Relaxed structures: amorphous SiO2/HfO2 with an oxide layer of 75% Ge and 25% Eu

Each slab has the added oxide between SiO2 below and HfO2 above. Learned potentials melted, quenched and relaxed it. DFT then relaxed only its middle, for up to 12 steps.

A slab (Eu2Ge6Hf24O111Si24), relaxed in r2SCAN:
167
Lattice="10.5 0 0 0 10.5 0 0 0 29" pbc="T T F"
O 3.696 0.195 5.248
O 1.957 2.213 5.286
O 0.95 10.071 5.335
O 6.264 9.827 5.449
O 7.103 7.134 5.622
O 8.821 9.131 5.631
Si 2.177 0.62 5.709
O 6.562 4.452 5.716
O 9.173 5.46 5.712
O 1.336 4.87 5.803
O 0.394 7.495 5.963
Si 5.102 0.3 6.105
O 3.919 3.954 6.061
Si 7.304 8.705 6.077
Si 10.387 9.056 6.119
O 5.554 1.892 6.225
Si 2.313 3.588 6.152
Si 7.601 5.665 6.159
Si 0.138 5.901 6.313
Si 5.445 3.518 6.519
O 2.238 0.575 7.317
O 4.855 10.169 7.589
O 2.057 3.175 7.7
O 6.982 8.707 7.69
O 10.259 9.547 7.662
O 7.612 5.646 7.781
O 0.058 5.784 7.928
O 5.776 3.847 8.109
Si 1.889 1.726 8.384
O 4.657 7.613 8.494
Si 5.565 8.991 8.455
O 0.335 1.472 8.781
Si 6.919 4.729 8.913
Si 10.296 10.442 8.991
O 8.707 0.075 9.248
O 2.008 6.887 9.165
Si 0.497 6.283 9.398
O 3.077 1.513 9.454
O 7.941 3.608 9.528
Si 3.401 7.524 9.7
O 6.121 9.713 9.835
O 6.276 5.598 10.081
O 9.92 7.343 10.064
O 3.045 8.981 10.331
O 0.62 9.888 10.29
Si 7.567 10.296 10.345
O 0.482 5.069 10.45
O 7.483 1.308 11.028
Si 3.124 1.937 11.024
Si 8.129 2.814 10.95
O 1.894 2.997 11.022
O 3.814 6.661 11.023
O 8.177 9.076 11.244
O 9.707 2.913 11.309
Si 1.933 9.738 11.272
Si 0.583 3.792 11.421
Si 9.011 7.694 11.384
O 4.504 2.457 11.603
Si 6.835 5.418 11.583
O 8.022 6.45 11.737
O 2.567 0.614 11.801
O 7.236 3.864 11.909
Si 4.357 6.743 12.539
O 5.559 5.61 12.556
O 1.523 8.997 12.671
O 9.826 7.777 12.753
O 0.812 4.262 12.95
O 4.828 8.271 12.86
Eu 5.239 3.258 13.486
O 8.235 2.182 13.551
O 3.414 6.149 13.704
Si 0.279 8.678 13.697
O 6.945 9.915 13.874
O 3.19 3.187 14.031
O 9.955 10.01 14.222
Ge 5.764 8.683 14.292
Ge 1.648 3.777 14.396
O 7.033 4.568 14.648
Hf 8.366 0.538 14.691
Ge 8.464 3.524 14.684
O 9.713 4.701 14.717
O 6.158 7.059 14.758
O 0.612 7.761 14.984
Si 3.444 5.911 15.333
O 5.608 2.029 15.43
O 0.921 2.654 15.546
O 1.887 5.258 15.497
O 4.937 9.473 15.676
O 4.573 4.801 15.827
Ge 6.88 5.917 15.926
Hf 10.326 6.14 15.926
O 8.54 2.362 16.018
O 8.427 6.845 16.021
O 3.73 7.277 16.09
Ge 5.661 0.47 16.266
O 7.404 10.47 16.448
Ge 1.41 2.426 17.219
Hf 4.975 3.275 17.237
O 6.898 4.59 17.235
O 9.733 4.759 17.429
O 6.309 6.901 17.497
O 1.783 0.757 17.591
O 4.636 1.024 17.594
O 2.89 3.342 17.704
O 10.426 7.119 17.713
Eu 8.172 8.432 17.724
Hf 4.511 7.851 17.888
O 10.315 2.3 18.047
Hf 8.484 3.184 17.96
O 6.622 2.345 18.07
O 9.996 9.615 18.185
O 2.824 6.692 18.271
O 3.254 9.262 18.399
Hf 1.314 8.435 18.494
O 6.188 9.433 18.594
O 4.896 4.423 18.952
Hf 2.985 0.596 19.261
Hf 10.371 0.686 19.347
Hf 6.396 0.765 19.291
Hf 6.596 5.674 19.263
Hf 10.058 5.698 19.268
Hf 2.988 5.152 19.421
O 8.271 4.451 19.548
O 1.161 4.563 19.455
O 8.381 1.436 19.625
O 8.226 7.043 19.601
O 4.96 6.956 19.741
O 4.701 1.604 19.917
O 1.483 1.845 19.895
O 1.01 7.152 19.922
O 1.363 9.85 19.87
O 3.046 0.576 21.438
O 6.551 0.576 21.438
O 10.049 0.576 21.439
O 3.054 5.827 21.438
O 6.555 5.826 21.435
O 10.051 5.825 21.437
O 3.055 3.103 21.638
O 6.556 3.105 21.635
O 10.054 3.104 21.636
O 3.054 8.355 21.632
O 6.552 8.354 21.63
O 10.054 8.353 21.633
Hf 1.303 1.992 21.924
Hf 4.806 1.994 21.923
Hf 8.304 1.991 21.924
Hf 1.304 7.243 21.92
Hf 4.803 7.242 21.918
Hf 8.303 7.242 21.917
Hf 3.055 4.578 23.025
Hf 6.556 4.581 23.023
Hf 10.054 4.578 23.024
Hf 3.052 9.829 23.023
Hf 6.552 9.826 23.022
Hf 10.052 9.828 23.023
O 1.301 0.623 23.397
O 4.8 0.624 23.395
O 8.302 0.625 23.399
O 4.807 3.434 23.449
O 8.305 3.435 23.449
O 1.304 5.873 23.393
O 4.806 5.874 23.392
O 8.303 5.877 23.395
O 1.302 8.683 23.445
O 4.803 8.682 23.446
O 8.301 8.683 23.442
O 1.303 3.432 23.452

A slab (Eu2Ge6Hf24O111Si24), relaxed in r2SCAN:
167
Lattice="10.5 0 0 0 10.5 0 0 0 29" pbc="T T F"
O 8.274 3.358 5.076
O 6.327 1.685 5.157
O 5.627 4.313 5.391
O 10.084 5.055 5.485
O 4.597 10.316 5.517
O 1.891 0.118 5.616
Si 6.782 3.162 5.647
O 0.167 2.249 5.79
Si 9.652 3.538 5.931
O 1.067 7.062 5.938
O 9.786 10.264 5.917
O 9.02 7.674 5.957
O 7.184 9.766 6.019
Si 5.993 0.391 6.085
O 3.303 5.57 6.232
O 3.271 8.268 6.157
Si 3.222 9.884 6.237
Si 0.534 0.724 6.319
Si 10.114 6.482 6.295
Si 8.67 9.215 6.447
Si 2.508 6.942 6.649
Si 4.653 4.762 6.657
O 6.888 3.154 7.276
O 4.352 3.371 7.493
O 9.363 3.619 7.515
O 5.704 0.952 7.609
O 5.41 5.811 7.622
O 3.261 10.345 7.789
O 0.81 0.624 7.949
O 9.987 6.098 7.887
Si 5.638 2.513 8.082
O 8.748 9.251 8.069
O 2.224 7.022 8.242
Si 9.175 4.836 8.553
O 6.569 7.898 8.567
Si 2.168 0.381 8.839
O 7.698 5.417 8.818
Si 6.348 6.304 8.822
Si 7.649 8.974 9.265
O 2.608 1.861 9.466
O 2.874 4.59 9.456
O 5.749 2.284 9.649
Si 2.318 6.132 9.592
O 6.906 10.317 9.888
O 9.626 4.311 10.012
O 2.079 9.831 10.068
O 5.717 6.04 10.264
Si 2.71 3.217 10.377
O 0.938 6.016 10.425
Si 5.864 0.891 10.543
O 3.302 7.039 10.482
O 8.444 8.338 10.547
O 4.459 0.107 10.786
Si 0.262 4.696 11.1
O 1.312 3.459 11.175
Si 3.03 10.12 11.368
O 3.922 3.135 11.459
Si 6.008 5.928 11.844
O 6.152 1.664 11.95
Si 3.369 7.194 12.066
O 2.195 0.703 12.218
O 6.178 4.365 12.194
Si 8.28 8.077 12.155
O 7.267 6.823 12.268
Si 5.284 3.013 12.361
O 3.28 8.84 12.359
O 10.185 4.985 12.575
O 4.767 6.614 12.617
O 7.798 9.463 12.858
O 2.21 6.617 12.971
O 9.577 7.501 12.98
O 9.843 0.935 13.204
Ge 1.069 0.911 13.535
Si 9.795 6.044 13.733
O 4.959 2.883 13.936
Ge 8.48 0.098 14.044
O 1.684 2.494 14.04
O 8.467 5.412 14.453
Eu 2.114 8.048 14.593
O 7.299 1.242 14.661
O 1.355 10.114 14.678
O 0.379 6.326 14.922
O 5.821 5.869 15.366
O 9.036 9.745 15.429
Hf 5.744 2.055 15.504
O 4.711 0.37 15.57
Ge 1.942 2.813 15.709
Ge 7.451 5.342 15.851
O 4.236 8.264 15.854
O 3.041 5.989 16.219
O 0.739 4.022 16.325
O 3.561 2.85 16.42
O 7.142 3.648 16.372
Ge 4.654 6.618 16.418
O 1.051 1.607 16.645
O 1.219 8 16.689
Hf 1.121 6.035 16.806
Ge 4.424 9.753 16.829
Eu 0.181 9.982 16.758
O 8.099 6.504 17.028
O 5.656 1.833 17.718
O 3.009 10.083 17.814
O 5.522 6.858 17.941
O 5.858 9.505 17.922
Hf 0.46 2.885 18.178
O 9.111 3.921 18.243
O 2.259 4.352 18.231
Hf 7.363 7.962 18.248
O 9.004 9.083 18.221
Hf 7.216 3.023 18.439
O 9.838 1.254 18.464
Hf 3.867 2.904 18.508
O 5.536 4.218 18.465
O 0.388 6.2 18.797
O 1.994 1.953 19.106
O 7.442 1.312 19.577
Hf 2.473 0.09 19.724
Hf 5.735 0.152 19.689
Hf 9.173 5.286 19.702
O 3.687 6.646 19.745
O 7.484 6.591 19.69
Hf 9.107 10.429 19.701
Hf 2.141 5.474 19.825
Hf 5.424 5.709 19.767
O 4.218 1.424 19.852
O 0.558 9.758 20.108
O 0.372 4.093 20.231
O 7.492 4.078 20.202
O 7.333 9.281 20.172
O 3.852 4.166 20.254
O 4.058 9.441 20.266
O 2.203 0.062 21.841
O 5.704 0.066 21.843
O 9.194 0.066 21.842
O 2.203 5.313 21.846
O 5.704 5.317 21.847
O 9.195 5.318 21.848
O 2.206 2.787 22.037
O 5.708 2.789 22.042
O 9.206 2.79 22.04
O 2.205 8.036 22.039
O 5.706 8.039 22.043
O 9.204 8.039 22.04
Hf 0.456 3.902 22.328
Hf 3.956 3.902 22.328
Hf 7.455 3.907 22.331
Hf 0.456 9.151 22.324
Hf 3.957 9.151 22.325
Hf 7.455 9.156 22.328
Hf 2.206 1.315 23.424
Hf 5.707 1.316 23.428
Hf 9.205 1.317 23.426
Hf 2.206 6.566 23.428
Hf 5.707 6.567 23.432
Hf 9.204 6.568 23.431
O 0.453 0.021 23.794
O 3.955 0.021 23.796
O 7.454 0.023 23.804
O 0.454 5.272 23.799
O 3.956 5.271 23.802
O 7.453 5.274 23.81
O 0.457 2.462 23.853
O 3.955 2.462 23.854
O 7.457 2.464 23.855
O 0.456 7.714 23.854
O 3.955 7.714 23.856
O 7.457 7.715 23.857

A slab (Eu2Ge6Hf24O111Si24), relaxed in r2SCAN:
167
Lattice="10.5 0 0 0 10.5 0 0 0 30" pbc="T T F"
O 10.432 10.447 5.449
O 0.204 5.222 5.547
O 2.629 0.649 5.55
O 7.85 9.579 5.573
O 0.784 2.546 5.728
O 2.8 4.302 5.667
O 8.093 5.905 5.738
O 5.471 4.987 5.779
O 6.049 7.687 5.932
O 9.876 7.841 5.901
O 5.212 10.276 5.946
Si 1.084 0.961 6.031
Si 1.238 4.073 6.128
Si 9.383 9.387 6.142
Si 6.55 6.152 6.245
Si 9.622 6.257 6.248
O 4.524 2.376 6.262
Si 6.425 9.243 6.33
Si 4.026 0.804 6.419
Si 4.257 4.004 6.362
O 1.032 0.646 7.619
O 1.184 4.244 7.74
O 9.28 9.691 7.748
O 6.723 6.075 7.84
O 4.113 4.438 7.92
O 9.85 6.064 7.866
O 6.734 9.429 7.932
O 3.598 0.367 7.952
Si 2.177 0.593 8.741
Si 8.024 10.09 8.696
O 7.815 1.216 8.786
Si 0.467 5.274 8.76
O 1.5 6.592 9.028
O 5.628 2.714 9.066
Si 4.714 4.002 9.367
Si 6.406 6.43 9.426
O 1.779 9.58 9.353
O 2.057 1.838 9.683
Si 6.976 2.132 9.841
Si 1.442 8.04 9.844
O 5.18 7.427 9.919
O 5.74 5.064 9.984
O 10.473 4.668 10.128
O 7.818 6.889 10.14
O 8.253 9.45 10.15
O 10.403 7.982 10.409
O 7.78 3.387 10.537
O 3.606 3.663 10.536
Si 8.817 8.055 10.755
O 2.652 7.884 10.911
Si 2.527 2.557 11.031
O 6.734 1.079 11.051
Si 4.186 7.522 11.228
Si 0.339 4.478 11.696
O 1.211 3.115 11.772
O 3.061 1.402 12.03
Si 7.838 3.928 12.102
O 4.821 8.77 12.055
O 4.007 6.178 12.176
O 1.303 5.629 12.267
O 9.397 4.394 12.422
O 8.788 8.066 12.392
Si 7.201 1.026 12.623
O 6.912 5.158 12.588
O 0.887 10.35 12.838
O 7.386 2.616 12.978
O 8.5 0.198 13.131
Si 2.696 5.805 13.14
Si 2.232 0.654 13.213
O 5.836 0.444 13.271
Si 4.919 9.646 13.39
Hf 9.851 9.327 13.751
O 3.402 10.118 13.878
O 3.007 4.446 13.988
Eu 8.013 6.571 14.114
O 2.51 7.065 14.115
Eu 5.385 4.255 14.453
O 10.231 7.27 14.482
O 5.621 8.755 14.528
O 2.119 1.6 14.551
O 7.783 4.527 14.886
O 5.847 2.337 15.273
O 8.423 8.768 15.263
O 0.99 9.522 15.326
O 5.699 6.276 15.374
O 10.395 3.551 15.488
Hf 1.342 7.518 15.646
Ge 5.05 7.798 15.88
Hf 2.6 0.082 15.954
Hf 1.88 3.418 15.966
Ge 8.81 3.936 16.138
O 3.477 8.515 16.269
O 3.917 4.111 16.453
O 4.678 0.386 16.615
Ge 6.28 1.458 16.632
O 2.408 6.415 16.939
Ge 7.901 9.025 16.878
O 7.634 0.252 17.019
O 1.88 1.685 17.044
O 7.925 2.611 17.043
O 6.268 8.306 17.155
O 8.577 5.225 17.31
O 1.263 4.247 17.578
O 0.76 8.1 17.675
O 2.584 10.043 17.936
Ge 4.375 4.912 17.962
Ge 4.373 0.21 18.408
O 5.944 1.433 18.43
O 6.006 4.276 18.445
O 4.571 6.663 18.352
Hf 2.758 7.782 18.363
O 8.522 8.326 18.37
O 9.994 0.67 18.663
Hf 8.312 1.624 18.784
Hf 1.404 0.929 19.036
O 4.479 9.066 19.049
O 9.465 3.356 19.088
Hf 7.939 4.736 19.13
O 3.667 4.065 19.303
O 3.656 1.408 19.435
Hf 0.636 4.526 19.363
Hf 10.325 7.884 19.378
Hf 6.222 8.064 19.356
O 9.624 5.998 19.538
O 1.625 6.57 19.722
O 6.993 9.801 19.94
O 1.402 2.726 19.966
Hf 5.188 2.898 19.978
O 1.255 9.559 19.974
O 7.259 2.815 20.058
O 7.051 6.347 20.082
O 5.5 8.039 21.347
O 0.324 4.639 21.549
O 0.101 7.929 21.537
O 5.431 4.267 21.551
O 0.262 0.983 21.666
O 5.527 1.159 21.707
O 2.793 4.662 21.709
O 2.715 8.124 21.65
O 2.732 1.006 21.796
Hf 1.892 2.87 21.937
Hf 6.719 9.819 21.943
O 7.987 4.363 21.999
Hf 1.686 6.325 21.956
Hf 1.604 9.821 22.02
Hf 6.928 6.189 22.127
O 7.963 8.215 22.17
O 8.038 0.731 22.595
Hf 6.84 2.668 23.085
Hf 4.202 8.097 23.064
Hf 9.566 4.548 23.183
Hf 4.322 4.798 23.218
Hf 9.624 7.89 23.221
Hf 4.254 0.911 23.317
Hf 9.799 1.211 23.316
O 3.479 2.875 23.387
O 0.563 2.874 23.463
O 0.372 6.301 23.525
O 5.551 6.627 23.501
O 5.498 9.634 23.513
O 8.432 6.241 23.644
O 3.059 6.415 23.554
O 2.948 9.758 23.626
O 10.471 9.785 23.669
O 8.65 2.821 24.025
O 6.011 4.154 24.005
O 5.78 1.601 24.325

A slab (Eu2Ge6Hf24O111Si24), relaxed in r2SCAN:
167
Lattice="10.5 0 0 0 10.5 0 0 0 29" pbc="T T F"
O 8.019 7.15 5.084
O 6.321 9.27 5.189
O 5.318 6.712 5.336
O 8.17 0.663 5.539
O 4.869 4.063 5.477
O 5.598 1.404 5.711
O 0.346 6.641 5.731
Si 6.573 7.713 5.662
O 3.066 2.214 5.889
Si 6.651 0.181 5.976
O 2.818 5.676 5.983
O 0.367 1.914 6.127
Si 4.449 5.534 6.077
Si 9.285 6.987 6.123
Si 4.62 2.615 6.209
O 8.524 3.012 6.309
Si 9.27 1.555 6.404
O 1.88 10.378 6.455
Si 1.857 1.486 6.686
Si 1.638 6.504 6.733
O 9.398 8.479 6.775
O 8.886 5.684 7.005
O 2.342 7.92 7.053
O 6.735 7.722 7.282
Si 8.494 4.187 7.421
O 6.513 10.289 7.574
O 9.37 0.597 7.728
O 4.791 5.529 7.672
Si 1.972 9.331 7.688
O 4.869 2.918 7.811
Si 9.541 9.507 8.031
O 7.057 4.287 8.121
O 1.124 5.967 8.2
O 2.27 1.735 8.274
O 9.59 3.572 8.449
Si 6.81 8.898 8.392
Si 5.484 4.293 8.466
O 0.569 9.319 8.524
O 3.149 9.835 8.68
O 8.323 9.022 9.009
Si 2.997 0.777 9.395
O 5.708 8.678 9.552
Si 0.98 5.921 9.835
Si 9.73 3.471 10.037
O 4.373 1.266 10.108
O 5.433 4.636 10.05
O 0.249 2.255 10.236
O 0.575 7.409 10.328
O 10.332 4.923 10.426
O 2.055 0.375 10.625
O 2.347 5.412 10.562
O 8.353 3.061 10.762
Si 5.226 8.443 11.093
O 9.893 9.994 11.12
Ge 0.498 0.84 11.175
O 6.018 7.022 11.428
Si 5.697 5.414 11.474
O 3.708 8.082 11.567
Ge 0.085 8.445 11.63
Si 4.881 0.991 11.652
O 5.404 9.937 11.785
O 6.122 1.947 12.018
Si 2.751 5.176 12.132
Ge 7.444 3.044 12.233
O 6.872 4.689 12.342
O 4.349 5.16 12.313
O 3.634 1.419 12.639
O 2.196 3.733 12.636
O 1.444 8.939 12.625
O 9.577 7.593 12.738
O 0.852 1.433 12.756
Si 2.772 8.022 12.925
O 2.232 6.456 12.999
Si 2.255 2.178 13.092
O 8.465 2.458 13.537
O 3.335 8.622 14.294
Ge 9.652 7.707 14.501
O 2.113 1.959 14.701
O 8.695 9.178 14.776
O 9.102 6.128 14.856
Si 8.44 2.506 15.174
O 3.861 3.844 15.321
O 7.401 3.689 15.551
O 0.48 8.121 15.675
Eu 2.211 9.882 15.739
O 7.997 1.084 15.877
Si 2.98 2.66 15.873
O 9.799 3.054 15.95
Ge 9.084 10.168 16.172
O 0.173 0.454 16.288
Eu 5.591 4.639 16.305
O 3.705 1.3 16.477
Hf 8.947 5.105 16.522
O 7.15 6.212 16.66
O 0.281 5.628 16.999
O 2.069 3.103 17.169
O 8.956 9.076 17.57
Hf 0.25 2.123 17.663
Hf 0.477 7.46 17.694
O 2.035 8.87 17.729
O 5.476 3.164 18.071
O 8.377 3.711 18.08
O 5.119 5.801 18.302
O 5.178 8.207 18.313
O 5.532 0.666 18.387
O 1.812 0.943 18.424
O 9.037 1.111 18.407
O 8.932 6.329 18.445
O 2.251 6.38 18.425
Hf 3.733 1.756 18.48
Hf 6.971 7.037 18.46
Hf 7.184 1.999 18.678
Ge 3.804 7.134 18.963
O 0.272 3.466 19.244
O 0.15 8.559 19.478
Hf 9.028 9.889 19.63
O 3.465 3.41 19.663
Hf 1.813 4.722 19.694
Hf 8.957 4.705 19.732
O 7.284 8.663 19.653
Hf 1.796 9.803 19.675
Hf 5.342 4.388 19.803
Hf 5.452 9.714 19.755
O 3.51 8.553 20.029
O 7.04 5.807 20.115
O 3.696 0.551 20.154
O 7.219 0.583 20.216
O 7.056 3.275 20.163
O 0.157 0.441 20.31
O 0.188 5.755 20.286
O 3.742 5.849 20.306
O 1.904 4.637 21.863
O 5.399 4.638 21.866
O 8.908 4.64 21.865
O 1.899 9.888 21.858
O 5.409 9.889 21.859
O 8.903 9.89 21.858
O 1.907 1.916 22.046
O 5.402 1.917 22.051
O 8.905 1.916 22.051
O 1.905 7.162 22.056
O 5.404 7.164 22.053
O 8.902 7.165 22.054
Hf 0.155 0.797 22.338
Hf 3.654 0.798 22.337
Hf 7.153 0.799 22.339
Hf 0.153 6.046 22.348
Hf 3.654 6.045 22.348
Hf 7.152 6.048 22.345
Hf 1.906 3.381 23.444
Hf 5.403 3.381 23.446
Hf 8.907 3.381 23.444
Hf 1.904 8.632 23.442
Hf 5.405 8.633 23.442
Hf 8.903 8.636 23.443
O 0.158 4.674 23.822
O 3.649 4.672 23.822
O 7.154 4.675 23.816
O 0.153 9.926 23.813
O 3.651 9.922 23.805
O 7.156 9.928 23.814
O 0.157 2.232 23.865
O 3.653 2.228 23.871
O 7.153 2.235 23.867
O 0.152 7.484 23.871
O 3.656 7.482 23.874
O 7.152 7.485 23.871

A slab (Eu2Ge6Hf24O111Si24), relaxed in r2SCAN:
167
Lattice="10.5 0 0 0 10.5 0 0 0 29" pbc="T T F"
O 5.676 0.878 5.017
O 5.989 3.707 5.149
O 4.788 8.552 5.233
O 7.83 5.786 5.424
O 5.156 6.067 5.779
Si 5.198 10.013 5.836
Si 5.959 2.256 5.899
Si 6.423 5.077 5.925
O -0.001 6.681 5.872
O 2.629 6.923 5.911
Si 4.192 7.309 6.139
O 2.158 2.069 6.293
O 1.403 4.589 6.288
Si 8.938 6.659 6.279
O 8.448 8.192 6.272
O 8.978 0.225 6.507
O 7.445 2.252 6.522
O 3.774 10.405 6.505
Si 1.363 6.176 6.612
O 10.113 2.678 6.815
O 6.44 9.789 6.857
O 4.737 2.256 6.999
Si 1.163 3.161 6.975
Si 3.377 1.341 7.089
Si 8.837 1.728 7.119
Si 8.029 9.513 7.065
O 6.666 4.734 7.519
O 4.245 7.67 7.736
O 8.926 6.031 7.79
O 1.363 6.406 8.239
O 6.693 7.176 8.36
O 1.645 3.34 8.53
Si 7.486 5.762 8.473
O 2.813 1.052 8.586
O 8.643 1.626 8.727
O 8.263 9.516 8.675
O 0.537 8.961 8.857
Si 5.213 7.354 8.977
Si 0.787 7.393 9.379
Si 2.459 2.373 9.549
Si 9.525 8.974 9.577
O 5.112 8.842 9.743
O 6.561 2.546 9.825
O 3.879 3.096 9.835
O 4.91 6.091 9.932
O 9.7 7.348 9.906
O 7.38 5.277 10.025
Si 7.775 1.51 10.061
O 6.99 0.101 10.313
O 1.799 7.144 10.597
Si 5.181 2.644 10.652
Si 5.548 10.064 10.725
O 1.723 2.201 11.004
Si 6.029 5.417 10.954
O 9.554 9.764 10.955
O 4.832 1.052 11.111
O 8.729 1.666 11.37
O 5.523 3.993 11.556
O 6.251 6.549 12.114
Si 2.198 7.304 12.146
O 5.488 9.258 12.148
Si 9.083 0.246 12.163
O 3.798 7.361 12.255
Si 1.87 2.403 12.64
O 1.587 8.712 12.626
Si 5.279 7.707 12.723
O 2.871 3.631 13.004
O 1.738 6.031 13.025
O 7.834 10.283 13
O 10.315 0.29 13.207
O 2.457 0.968 13.212
O 0.483 2.762 13.46
Ge 1.356 10.136 13.563
Si 2.588 4.965 13.95
Eu 6.065 10.466 14.087
O 5.549 8.014 14.28
O 5.666 2.08 14.384
O 3.887 5.619 14.577
Ge 0.307 3.427 15.088
O 9.334 4.376 15.202
O 1.638 4.533 15.212
O 1.576 9.673 15.226
O 6.222 4.644 15.645
Ge 5.622 2.972 15.817
Eu 5.171 6.624 15.963
O 7.2 10.269 16.004
O 4.411 10.197 16.123
O 0.297 2.419 16.537
Hf 8.034 4.637 16.569
O 4.189 2.737 16.776
O 7.167 2.737 16.844
Hf 2.629 9.545 16.819
O 7.4 6.534 16.916
Ge 5.895 10.246 17.059
O 3.719 7.928 17.297
O 2.573 0.558 18.138
O 6.107 9.014 18.32
O 5.651 0.976 18.367
O 8.965 3.821 18.355
O 1.434 8.74 18.424
Hf 0.18 2.397 18.505
O 9.44 6.442 18.539
O 9.001 1.214 18.588
O 2.29 6.172 18.59
O 5.38 6.464 18.621
Hf 3.847 2.294 18.698
O 2.057 3.269 18.656
Hf 7.51 7.478 18.69
O 9.16 8.811 18.734
O 5.595 3.528 18.808
Hf 7.314 2.326 18.883
Ge 3.733 7.16 18.98
Ge 0.177 7.633 19.184
O 0.501 0.824 19.927
Hf 2.115 10.128 19.976
Hf 2.111 4.816 20.055
Hf 5.564 4.98 20.127
Hf 9.194 4.991 20.088
O 7.402 6.006 20.07
O 3.8 8.65 20.119
Hf 5.65 10.097 20.088
Hf 9.115 10.289 20.06
O 3.892 0.729 20.253
O 7.268 0.784 20.308
O 0.219 3.575 20.38
O 0.442 6.184 20.384
O 3.8 3.512 20.505
O 7.493 3.528 20.535
O 3.827 6.02 20.503
O 7.258 8.719 20.539
O 0.343 8.832 20.596
O 2.095 4.643 22.158
O 5.592 4.646 22.158
O 9.086 4.647 22.159
O 2.094 9.893 22.159
O 5.593 9.897 22.16
O 9.086 9.898 22.16
O 2.098 2.117 22.35
O 5.598 2.12 22.356
O 9.098 2.121 22.356
O 2.099 7.368 22.352
O 5.599 7.37 22.356
O 9.097 7.372 22.356
Hf 0.348 3.234 22.642
Hf 3.848 3.235 22.643
Hf 7.347 3.237 22.645
Hf 0.349 8.484 22.643
Hf 3.849 8.484 22.644
Hf 7.347 8.487 22.647
Hf 2.098 0.648 23.743
Hf 5.598 0.649 23.745
Hf 9.097 0.651 23.745
Hf 2.099 5.897 23.741
Hf 5.598 5.897 23.744
Hf 9.097 5.9 23.744
O 0.345 4.605 24.111
O 3.848 4.604 24.114
O 7.343 4.607 24.117
O 0.345 9.855 24.113
O 3.849 9.854 24.115
O 7.343 9.858 24.12
O 0.35 1.796 24.169
O 3.846 1.796 24.17
O 7.349 1.799 24.171
O 0.35 7.045 24.168
O 3.847 7.045 24.17
O 7.349 7.048 24.172
